Relaxed structures from a DFT study of these cases:
- the reaction OH* + aniline → NHPh* + H2O on TiN(111), with a full layer of O in the places of the next N, and H on one O in three
- aniline adsorbed on TiN(111), with a full layer of O in the places of the next N, and H on one O in three

They can include metastable forms and reference structures, such as a clean host or a free molecule. Learned potentials proposed many of the starting structures, and made any amorphous part.

A slab (C6H9N37O23Ti48), relaxed in r2SCAN+rVV10 with the first 48 atoms held:
123
Lattice="10.3475 0 0 -5.1737 8.9612 0 0 0 30" pbc="T T F"
O 1.725 0 6
O 6.898 0 6
O -0.862 1.494 6
O 4.312 1.494 6
O 1.725 2.987 6
O 6.898 2.987 6
O -0.862 4.481 6
O 4.312 4.481 6
O -3.449 5.974 6
O 1.725 5.974 6
O -0.862 7.468 6
O 4.312 7.468 6
Ti 3.449 0 6.95
Ti 8.623 0 6.95
Ti 0.862 1.494 6.95
Ti 6.036 1.494 6.95
Ti -1.725 2.987 6.95
Ti 3.449 2.987 6.95
Ti 0.862 4.481 6.95
Ti 6.036 4.481 6.95
Ti -1.725 5.974 6.95
Ti 3.449 5.974 6.95
Ti -4.312 7.468 6.95
Ti 0.862 7.468 6.95
N 0 0 8.17
N 5.174 0 8.17
N 2.587 1.494 8.17
N 7.761 1.494 8.17
N 0 2.987 8.17
N 5.174 2.987 8.17
N -2.587 4.481 8.17
N 2.587 4.481 8.17
N 0 5.974 8.17
N 5.174 5.974 8.17
N -2.587 7.468 8.17
N 2.587 7.468 8.17
Ti 1.725 0 9.389
Ti 6.898 0 9.389
Ti -0.862 1.494 9.389
Ti 4.312 1.494 9.389
Ti 1.725 2.987 9.389
Ti 6.898 2.987 9.389
Ti -0.862 4.481 9.389
Ti 4.312 4.481 9.389
Ti -3.449 5.974 9.389
Ti 1.725 5.974 9.389
Ti -0.862 7.468 9.389
Ti 4.312 7.468 9.389
N 0.859 1.498 10.614
N 6.037 1.498 10.612
N -1.719 2.986 10.613
N 3.452 2.986 10.611
N 0.859 4.474 10.612
N 6.035 4.477 10.612
N -1.726 5.976 10.61
N 3.442 5.975 10.613
N -4.308 7.471 10.613
N 0.867 7.462 10.613
N -1.726 8.958 10.612
N 3.448 8.959 10.613
Ti 0.003 0.002 11.841
Ti 2.58 1.492 11.837
Ti 7.761 1.496 11.84
Ti 5.168 2.989 11.838
Ti -2.584 4.475 11.836
Ti 2.581 4.472 11.842
Ti -0.004 5.965 11.842
Ti 5.167 5.977 11.828
Ti -2.581 7.463 11.838
Ti 2.594 7.48 11.84
Ti 0.006 8.957 11.828
Ti 0 2.986 11.853
N -0.852 1.509 13.078
N 4.325 1.503 13.061
N 1.712 2.984 13.068
N 6.884 2.989 13.064
N -0.859 4.47 13.066
N 4.317 4.47 13.06
N -3.448 5.991 13.06
N 1.719 5.965 13.073
N -0.873 7.467 13.06
N 4.294 7.466 13.066
N -3.441 8.95 13.065
N 1.733 8.945 13.066
Ti 3.498 0.064 14.238
Ti 8.659 0.063 14.241
Ti 6.094 1.424 14.25
Ti 3.381 2.992 14.241
Ti 6.066 4.555 14.238
Ti -1.687 5.916 14.242
Ti 3.479 5.898 14.25
Ti 0.782 7.456 14.249
Ti 5.947 7.483 14.249
Ti 0.922 1.462 14.27
Ti 8.564 3.024 14.26
Ti 0.866 4.49 14.278
O 2.627 1.478 15.257
O 7.763 1.49 15.27
O 2.593 4.476 15.253
O 7.728 4.507 15.257
O -0.008 5.978 15.254
O 5.168 5.977 15.256
O 0.006 8.958 15.256
O 5.169 8.959 15.27
O 5.179 2.988 15.377
O -2.589 7.472 15.377
O 2.583 7.46 15.381
N -0.036 2.909 15.683
H -0.578 2.065 15.915
H 5.176 2.994 16.34
H 2.577 7.449 16.344
H -2.583 7.471 16.34
C 0.262 3.425 17.014
H 2.144 2.417 17.155
H -1.584 4.495 17.171
C 1.445 3.069 17.66
C -0.66 4.24 17.67
C 1.711 3.547 18.936
C -0.385 4.712 18.947
H 2.634 3.263 19.429
H -1.11 5.344 19.448
C 0.804 4.376 19.583
H 1.016 4.749 20.578
